Relaxed structures: R3c BiAlO3(11-20) on I4mm BaSrTi2O6(100) [perovskite (110)]

1 cell of BiAlO3(11-20) on 1 of BaSrTi2O6(100), with [1-10-1] along [010]; the film is strained by +4.6% and +3.3% in the plane and −1.8% along its normal. The learned potential PET-MAD placed the film on the substrate, for up to three pairs of terminations. DFT then relaxed up to 6 Å on each side of the interface, with the rest of the substrate held and the rest of the film rigid, and the same atoms of each slab alone.

The interface (14 Al, 7 Ba, 14 Bi, 84 O, 7 Sr and 14 Ti atoms), relaxed in r2SCAN+rVV10:
140
Lattice="5.5771 0 0 0 7.928 0 0 0 51.2" pbc="T T F"
O 1.207 2.054 6.782
O 4.337 5.779 6.781
Ba 5.574 7.88 7.704
O 2.77 7.865 7.827
Ti 2.512 1.963 7.942
O 2.804 3.895 7.941
Sr 5.548 3.917 7.953
Ti 3.041 5.895 7.95
O 1.213 5.858 9.136
O 4.341 1.905 9.157
O 1.497 1.866 9.431
O 4.062 5.955 9.437
Ti 5.515 1.982 10.667
Ba 2.774 3.931 10.708
O 5.566 3.871 10.663
Ti 0.052 5.98 10.664
O 0.016 7.843 10.675
Sr 2.796 7.917 10.699
O 1.398 1.908 12.07
O 4.179 1.908 12.07
O 1.391 5.872 12.077
O 4.186 5.872 12.077
Ti 2.788 1.984 13.467
O 2.788 3.88 13.467
Sr 0 3.954 13.467
Ti 2.788 5.948 13.467
O 2.788 7.844 13.467
Ba 0 7.895 13.467
O 1.398 1.908 14.865
O 4.179 1.908 14.865
O 1.391 5.872 14.858
O 4.186 5.872 14.858
Ti 0 1.984 16.256
O 0 3.88 16.256
Ba 2.788 3.931 16.256
Ti 0 5.948 16.256
O 0 7.844 16.256
Sr 2.788 7.918 16.256
O 1.398 1.908 17.647
O 4.179 1.908 17.647
O 1.391 5.872 17.654
O 4.186 5.872 17.654
Ti 2.788 1.984 19.045
O 2.788 3.88 19.045
Sr 0 3.954 19.045
Ti 2.788 5.948 19.045
O 2.788 7.844 19.045
Ba 0 7.895 19.045
O 1.373 1.906 20.435
O 4.15 1.899 20.444
O 1.375 5.876 20.437
O 4.171 5.872 20.426
Sr 2.8 0.007 21.825
Ti 0.027 1.993 21.836
Ba 2.786 3.927 21.827
O 5.562 3.877 21.811
Ti 0.022 5.952 21.821
O 5.546 7.837 21.841
O 1.364 1.917 23.206
O 4.147 1.932 23.237
O 4.141 5.846 23.206
O 1.347 5.858 23.234
Sr 5.572 3.957 24.577
Ti 2.848 5.975 24.605
O 2.776 7.831 24.569
Ba 5.564 7.889 24.604
Ti 2.84 2.008 24.656
O 2.709 3.868 24.674
O 4.219 5.823 25.936
O 1.366 1.799 26.003
O 4.176 1.917 26.011
O 1.423 5.828 26.053
Al 5.523 2.046 27.296
O 0.173 3.894 27.259
Bi 2.423 4.224 27.311
Al 5.497 5.885 27.297
Bi 2.369 0.223 27.387
O 0.155 7.805 27.464
O 1.571 1.9 28.543
O 4.185 5.669 28.602
O 1.452 5.711 28.661
O 4.37 1.914 28.757
O 2.956 7.827 29.783
Bi 5.223 0.224 29.932
Bi 5.216 4.184 29.947
Al 2.768 1.983 29.972
Al 2.789 5.956 29.954
O 2.969 3.85 30.108
O 4.383 5.892 31.144
O 1.374 1.682 31.207
O 4.169 1.693 31.329
O 1.607 5.892 31.405
O 0.155 3.862 32.405
Bi 2.445 0.222 32.581
Al 5.556 1.986 32.579
Bi 2.446 4.188 32.59
Al 5.556 5.949 32.59
O 0.156 7.825 32.763
O 1.601 1.941 33.754
O 4.145 5.646 33.821
O 4.388 1.939 34.041
O 1.358 5.646 33.976
O 2.944 7.826 35.033
Bi 5.234 0.224 35.218
Al 2.767 1.985 35.218
Bi 5.234 4.186 35.209
Al 2.768 5.95 35.206
O 2.945 3.861 35.391
O 1.356 1.682 36.448
O 4.389 5.905 36.382
O 4.146 1.682 36.603
O 1.599 5.903 36.669
O 0.155 3.862 37.661
Bi 2.445 0.222 37.836
Al 5.556 1.986 37.834
Bi 2.446 4.188 37.846
Al 5.556 5.949 37.845
O 0.156 7.825 38.019
O 1.601 1.941 39.009
O 4.21 5.768 39.118
O 1.381 5.661 39.216
O 4.39 1.894 39.328
O 2.929 7.777 40.239
Bi 5.12 7.925 40.29
Al 2.764 1.998 40.473
Bi 5.17 4.15 40.478
Al 2.698 5.89 40.547
O 2.948 3.879 40.572
O 1.382 1.519 41.608
O 4.299 5.913 41.732
O 3.967 1.64 41.972
O 1.52 5.982 41.951
O 0.042 3.629 42.647
Al 0.01 1.84 42.814
Al 0.011 6.241 42.933
O 0.037 0.046 43.222
Bi 2.362 0.4 43.188
Bi 1.884 4.172 43.601
O 1.339 2.049 44.163
O 0.546 5.507 44.433

The strained slab of R3c BiAlO3(11-20) alone (14 Al, 14 Bi and 42 O atoms), relaxed in r2SCAN+rVV10:
70
Lattice="5.5771 0 0 0 7.928 0 0 0 32" pbc="T T F"
O 0.539 1.55 6.781
O 1.335 6.012 7.077
Bi 1.866 0.218 7.637
O 5.564 4.02 8.012
Bi 2.345 4.378 8.066
Al 5.55 2.286 8.269
Al 5.556 5.81 8.406
O 0.017 7.596 8.574
O 3.914 5.632 9.231
O 1.469 2.01 9.275
O 4.251 1.949 9.466
O 1.327 5.488 9.642
Bi 5.131 0.194 10.724
Al 2.658 1.933 10.666
O 2.915 7.851 10.65
Al 2.732 5.971 10.752
Bi 5.085 3.946 10.926
O 2.896 3.827 10.965
O 4.378 5.864 11.873
O 1.357 1.706 12.005
O 4.187 1.827 12.084
O 1.606 5.929 12.252
O 0.124 3.864 13.194
Bi 2.414 0.224 13.37
Al 5.526 1.988 13.367
Bi 2.415 4.19 13.379
Al 5.525 5.951 13.379
O 0.125 7.828 13.552
O 1.569 1.944 14.543
O 4.114 5.649 14.61
O 4.357 1.942 14.83
O 1.327 5.649 14.765
O 2.913 7.828 15.822
Bi 5.204 0.226 16.007
Al 2.736 1.987 16.006
Bi 5.203 4.188 15.997
Al 2.737 5.952 15.995
O 2.913 3.864 16.18
O 1.325 1.685 17.237
O 4.358 5.907 17.17
O 4.115 1.685 17.392
O 1.568 5.906 17.458
O 0.124 3.864 18.449
Bi 2.414 0.224 18.625
Al 5.526 1.988 18.623
Bi 2.415 4.19 18.635
Al 5.525 5.951 18.634
O 0.125 7.828 18.807
O 1.569 1.944 19.798
O 4.179 5.771 19.907
O 1.35 5.664 20.005
O 4.359 1.897 20.117
O 2.898 7.779 21.028
Bi 5.089 7.927 21.079
Al 2.733 2.001 21.262
Bi 5.139 4.153 21.267
Al 2.667 5.892 21.336
O 2.917 3.881 21.36
O 1.351 1.522 22.397
O 4.268 5.915 22.521
O 1.489 5.984 22.74
O 3.936 1.643 22.761
O 0.011 3.631 23.436
Al 5.556 1.842 23.603
Al 5.557 6.244 23.722
O 0.006 0.048 24.011
Bi 2.331 0.402 23.976
Bi 1.853 4.174 24.39
O 1.308 2.051 24.951
O 0.515 5.51 25.221

The interface (14 Al, 7 Ba, 14 Bi, 84 O, 7 Sr and 14 Ti atoms), relaxed in r2SCAN+rVV10:
140
Lattice="5.5771 0 0 0 7.928 0 0 0 51.2" pbc="T T F"
O 1.207 2.054 6.864
O 4.337 5.779 6.864
Ba 5.574 7.88 7.786
O 2.77 7.865 7.909
Ti 2.512 1.963 8.025
O 2.804 3.895 8.023
Sr 5.548 3.917 8.035
Ti 3.041 5.895 8.032
O 4.341 1.905 9.239
O 1.213 5.858 9.218
O 1.497 1.866 9.514
O 4.062 5.955 9.519
Ti 5.515 1.982 10.749
O 5.566 3.871 10.745
Ti 0.052 5.98 10.746
Ba 2.774 3.931 10.79
O 0.016 7.843 10.757
Sr 2.796 7.917 10.781
O 1.398 1.908 12.152
O 4.179 1.908 12.152
O 1.391 5.872 12.159
O 4.186 5.872 12.159
Ti 2.788 1.984 13.55
O 2.788 3.88 13.55
Sr 0 3.954 13.55
Ti 2.788 5.948 13.55
O 2.788 7.844 13.55
Ba 0 7.895 13.55
O 1.398 1.908 14.947
O 4.179 1.908 14.947
O 1.391 5.872 14.94
O 4.186 5.872 14.94
Ti 0 1.984 16.338
O 0 3.88 16.338
Ba 2.788 3.931 16.338
Ti 0 5.948 16.338
O 0 7.844 16.338
Sr 2.788 7.918 16.338
O 1.398 1.908 17.729
O 4.179 1.908 17.729
O 1.391 5.872 17.736
O 4.186 5.872 17.736
Ti 2.788 1.984 19.127
O 2.788 3.88 19.127
Sr 0 3.954 19.127
Ti 2.788 5.948 19.127
O 2.788 7.844 19.127
Ba 0 7.895 19.127
O 1.384 1.91 20.529
O 4.166 1.91 20.509
O 1.364 5.861 20.505
O 4.162 5.872 20.526
Sr 2.799 0.013 21.908
Ti 0.023 1.991 21.925
Ba 2.789 3.926 21.909
O 5.561 3.879 21.924
Ti 0.026 5.959 21.897
O 5.555 7.833 21.904
O 1.341 1.901 23.316
O 4.118 1.879 23.27
O 1.395 5.898 23.28
O 4.177 5.87 23.338
Ti 2.866 2.02 24.746
O 2.737 3.868 24.69
Sr 5.568 3.954 24.662
Ti 2.826 5.97 24.684
O 2.774 7.828 24.739
Ba 5.573 7.896 24.685
O 4.284 2.007 25.993
O 1.326 5.718 26.036
O 4.132 5.761 26.126
O 1.456 1.883 26.168
Al 5.519 2.007 27.387
Bi 2.456 4.231 27.37
Al 5.521 5.918 27.38
O 0.16 7.818 27.405
Bi 2.372 0.192 27.517
O 0.183 3.886 27.535
O 1.641 5.904 28.573
O 4.191 1.736 28.679
O 1.418 1.736 28.777
O 4.399 5.851 28.86
O 2.964 3.885 29.89
Bi 5.22 0.212 29.989
Al 2.793 2.029 30.038
Bi 5.234 4.166 30.043
Al 2.784 5.92 30.047
O 2.967 7.812 30.133
O 4.384 1.928 31.214
O 1.371 5.642 31.271
O 4.165 5.647 31.419
O 1.613 1.928 31.487
O 0.159 7.824 32.479
Bi 2.45 0.222 32.664
Al 5.56 1.983 32.664
Bi 2.449 4.184 32.655
Al 5.56 5.948 32.652
O 0.16 3.859 32.837
O 1.604 5.903 33.828
O 4.149 1.68 33.895
O 1.362 1.68 34.05
O 4.392 5.901 34.115
O 2.948 3.86 35.107
Bi 5.237 0.22 35.282
Al 2.772 1.984 35.28
Bi 5.238 4.186 35.292
Al 2.771 5.947 35.291
O 2.948 7.823 35.465
O 4.393 1.939 36.455
O 1.36 5.644 36.522
O 1.603 1.937 36.743
O 4.15 5.644 36.677
O 0.159 7.824 37.734
Bi 2.45 0.222 37.92
Al 5.56 1.983 37.919
Bi 2.449 4.184 37.91
Al 5.56 5.948 37.908
O 0.16 3.859 38.092
O 1.604 5.903 39.083
O 4.15 1.663 39.168
O 1.376 1.661 39.308
O 4.427 5.933 39.397
O 2.922 3.869 40.228
Bi 5.137 0.15 40.479
Al 2.781 2.035 40.529
Bi 5.195 4.161 40.501
Al 2.647 5.874 40.666
O 2.934 7.79 40.86
O 4.401 1.971 41.728
O 1.135 5.723 41.705
O 1.722 2.076 42.018
O 3.98 5.445 41.953
Al 5.386 5.937 42.89
O 5.245 7.696 43.098
Bi 2.084 0.344 43.29
Al 4.849 1.504 43.404
Bi 1.93 3.579 43.746
O 0.217 4.777 44.147
O 3.411 1.618 44.347
O 0.725 1.888 44.303

The strained slab of R3c BiAlO3(11-20) alone (14 Al, 14 Bi and 42 O atoms), relaxed in r2SCAN+rVV10:
70
Lattice="5.5771 0 0 0 7.928 0 0 0 32" pbc="T T F"
O 3.396 5.738 6.956
O 0.73 5.92 6.973
O 0.06 0.723 7.279
Bi 1.878 7.655 7.649
Bi 2.054 4.408 7.883
Al 4.841 5.511 7.867
O 5.221 3.755 8.111
Al 5.356 2.011 8.408
O 1.7 6.04 9.277
O 3.961 1.576 9.384
O 1.187 1.782 9.495
O 4.396 5.934 9.557
O 2.92 3.887 10.52
Al 2.616 1.993 10.616
Bi 5.1 0.184 10.8
Bi 5.133 4.136 10.818
Al 2.758 5.947 10.754
O 2.914 7.798 11.046
O 4.412 1.987 11.911
O 1.344 5.628 11.98
O 4.15 5.631 12.125
O 1.608 1.952 12.204
O 0.135 7.829 13.194
Bi 2.425 0.227 13.379
Al 5.535 1.988 13.378
Bi 2.425 4.189 13.369
Al 5.536 5.953 13.367
O 0.135 3.864 13.552
O 1.58 5.908 14.542
O 4.124 1.685 14.609
O 1.337 1.685 14.764
O 4.367 5.906 14.83
O 2.923 3.865 15.821
Bi 5.213 0.225 15.997
Al 2.747 1.989 15.995
Bi 5.214 4.191 16.006
Al 2.747 5.952 16.006
O 2.924 7.828 16.179
O 4.369 1.944 17.17
O 1.336 5.649 17.237
O 4.126 5.649 17.392
O 1.579 1.942 17.457
O 0.135 7.829 18.449
Bi 2.425 0.227 18.634
Al 5.535 1.988 18.634
Bi 2.425 4.189 18.625
Al 5.536 5.953 18.622
O 0.135 3.864 18.807
O 1.58 5.908 19.797
O 4.126 1.668 19.883
O 1.351 1.665 20.022
O 4.402 5.938 20.111
O 2.897 3.873 20.942
Bi 5.113 0.155 21.193
Al 2.757 2.039 21.244
Bi 5.17 4.166 21.215
Al 2.623 5.879 21.38
O 2.909 7.794 21.574
O 4.377 1.976 22.443
O 1.111 5.728 22.419
O 1.698 2.081 22.732
O 3.956 5.45 22.667
Al 5.361 5.942 23.604
O 5.221 7.7 23.812
Bi 2.059 0.349 24.005
Al 4.825 1.509 24.119
Bi 1.906 3.584 24.461
O 0.193 4.782 24.861
O 0.701 1.892 25.017
O 3.387 1.623 25.061

The interface (14 Al, 7 Ba, 14 Bi, 84 O, 7 Sr and 14 Ti atoms), relaxed in r2SCAN+rVV10:
140
Lattice="5.5771 0 0 0 7.928 0 0 0 51.2" pbc="T T F"
O 1.207 2.054 6.793
O 4.337 5.779 6.792
Ba 5.574 7.88 7.715
O 2.77 7.865 7.837
Ti 2.512 1.963 7.953
O 2.804 3.895 7.951
Sr 5.548 3.917 7.963
Ti 3.041 5.895 7.96
O 1.213 5.858 9.147
O 4.341 1.905 9.167
O 1.497 1.866 9.442
O 4.062 5.955 9.447
Ti 5.515 1.982 10.677
Ba 2.774 3.931 10.718
O 5.566 3.871 10.673
Ti 0.052 5.98 10.674
O 0.016 7.843 10.685
Sr 2.796 7.917 10.709
O 1.398 1.908 12.08
O 4.179 1.908 12.08
O 1.391 5.872 12.087
O 4.186 5.872 12.087
Ti 2.788 1.984 13.478
O 2.788 3.88 13.478
Sr 0 3.954 13.478
Ti 2.788 5.948 13.478
O 2.788 7.844 13.478
Ba 0 7.895 13.478
O 1.398 1.908 14.876
O 4.179 1.908 14.876
O 1.391 5.872 14.868
O 4.186 5.872 14.868
Ti 0 1.984 16.266
O 0 3.88 16.266
Ba 2.788 3.931 16.266
Ti 0 5.948 16.266
O 0 7.844 16.266
Sr 2.788 7.918 16.266
O 1.398 1.908 17.657
O 4.179 1.908 17.657
O 1.391 5.872 17.664
O 4.186 5.872 17.664
Ti 2.788 1.984 19.055
O 2.788 3.88 19.055
Sr 0 3.954 19.055
Ti 2.788 5.948 19.055
O 2.788 7.844 19.055
Ba 0 7.895 19.055
O 4.165 1.905 20.439
O 1.369 5.876 20.437
O 1.386 1.906 20.453
O 4.16 5.883 20.455
Ti 0.025 1.986 21.841
Ba 2.791 3.917 21.835
O 5.565 3.888 21.817
Ti 0.029 5.942 21.84
Sr 2.804 7.903 21.831
O 5.557 7.845 21.853
O 1.35 1.949 23.239
O 4.141 1.949 23.206
O 1.386 5.876 23.218
O 4.173 5.866 23.262
Ti 2.859 1.849 24.646
Sr 5.574 3.877 24.591
Ti 2.834 5.812 24.639
O 2.776 7.911 24.582
Ba 5.572 7.869 24.609
O 2.74 3.942 24.69
O 4.251 1.97 25.934
O 4.149 5.933 26.043
O 1.362 6.007 26.001
O 1.436 1.996 26.058
Al 5.52 1.92 27.309
Bi 2.408 3.642 27.346
O 0.177 3.937 27.253
Al 5.519 5.798 27.298
Bi 2.415 7.554 27.369
O 0.189 7.924 27.474
O 1.633 5.872 28.529
O 4.211 2.139 28.614
O 1.452 2.131 28.676
O 4.402 5.912 28.778
O 2.975 7.913 29.779
Bi 5.241 3.628 29.946
Bi 5.242 7.613 29.946
Al 2.805 1.858 29.951
Al 2.799 5.831 29.983
O 2.99 3.961 30.11
O 4.407 1.915 31.142
O 1.395 6.132 31.206
O 4.183 6.14 31.341
O 1.626 1.926 31.408
O 0.176 3.955 32.408
Al 0 1.868 32.593
Bi 2.467 3.629 32.593
Al 0 5.831 32.581
Bi 2.466 7.595 32.583
O 0.177 7.92 32.766
O 4.166 2.171 33.823
O 1.621 5.876 33.756
O 1.379 2.171 33.978
O 4.409 5.878 34.044
O 2.965 7.919 35.035
Al 2.789 1.867 35.209
Bi 5.255 3.631 35.211
Al 2.788 5.832 35.22
Bi 5.255 7.593 35.221
O 2.965 3.956 35.393
O 4.41 1.912 36.384
O 1.377 6.135 36.451
O 4.167 6.135 36.606
O 1.62 1.914 36.671
O 0.176 3.955 37.663
Al 0 1.868 37.848
Bi 2.467 3.629 37.848
Al 0 5.831 37.836
Bi 2.466 7.595 37.839
O 0.177 7.92 38.021
O 1.621 5.876 39.012
O 4.214 2.112 39.081
O 1.417 2.188 39.228
O 4.412 5.883 39.292
O 2.943 0.067 40.159
Bi 5.144 7.818 40.3
Bi 5.23 3.79 40.369
Al 2.764 1.951 40.524
Al 2.768 5.802 40.498
O 3.005 3.929 40.61
O 4.41 1.774 41.67
O 4.072 6.43 41.761
O 1.508 6.154 41.883
O 1.67 1.642 42.049
O 5.381 4.241 42.535
Al 5.408 6.038 42.946
Al 0.071 1.583 42.971
Bi 2.507 7.679 43.015
O 0.291 7.775 43.38
Bi 3.741 3.798 43.848
O 5.143 2.385 44.424
O 4.378 5.696 44.386

The strained slab of R3c BiAlO3(11-20) alone (14 Al, 14 Bi and 42 O atoms), relaxed in r2SCAN+rVV10:
70
Lattice="5.5771 0 0 0 7.928 0 0 0 32" pbc="T T F"
O 5.148 1.692 6.724
O 5.318 6.262 6.774
Bi 4.091 7.885 7.046
O 0.412 3.892 8.201
Al 0.205 5.693 8.347
Al 0.084 2.03 8.391
Bi 2.615 3.852 8.527
O 5.437 0.164 8.709
O 1.776 5.847 9.229
O 1.647 2.076 9.407
O 4.246 2.319 9.52
O 4.526 5.818 9.651
Al 2.867 1.764 10.779
O 2.944 4.071 10.828
Al 2.824 5.993 10.756
Bi 5.305 7.665 10.828
O 3.095 7.879 10.773
Bi 5.209 3.823 10.941
O 4.389 2.005 12.038
O 1.456 6.134 12.05
O 1.654 1.936 12.226
O 4.244 6.005 12.206
O 0.224 3.957 13.265
Al 0.048 5.833 13.439
Bi 2.514 7.597 13.441
Al 0.048 1.87 13.45
Bi 2.515 3.631 13.451
O 0.225 7.921 13.623
O 1.669 5.878 14.614
O 4.214 2.173 14.681
O 1.427 2.172 14.836
O 4.457 5.88 14.902
O 3.013 7.921 15.893
Al 2.837 1.869 16.067
Bi 5.303 3.633 16.069
Al 2.836 5.833 16.078
Bi 5.303 7.595 16.078
O 3.013 3.957 16.251
O 4.458 1.914 17.242
O 1.425 6.136 17.309
O 1.668 1.916 17.529
O 4.215 6.136 17.464
O 0.224 3.957 18.521
Al 0.048 1.87 18.706
Bi 2.515 3.631 18.706
Al 0.048 5.833 18.694
Bi 2.514 7.597 18.696
O 0.225 7.921 18.879
O 4.262 2.113 19.939
O 1.669 5.878 19.869
O 1.465 2.19 20.086
O 4.46 5.885 20.149
O 2.99 0.069 21.017
Bi 5.278 3.792 21.227
Bi 5.191 7.819 21.157
Al 2.812 1.953 21.382
Al 2.816 5.803 21.356
O 3.053 3.93 21.468
O 4.458 1.775 22.528
O 4.12 6.432 22.618
O 1.556 6.155 22.74
O 1.718 1.643 22.907
O 5.429 4.242 23.392
Al 0.119 1.585 23.829
Al 5.456 6.04 23.804
Bi 2.555 7.681 23.872
O 0.339 7.777 24.238
Bi 3.789 3.8 24.706
O 4.426 5.698 25.244
O 5.19 2.386 25.282
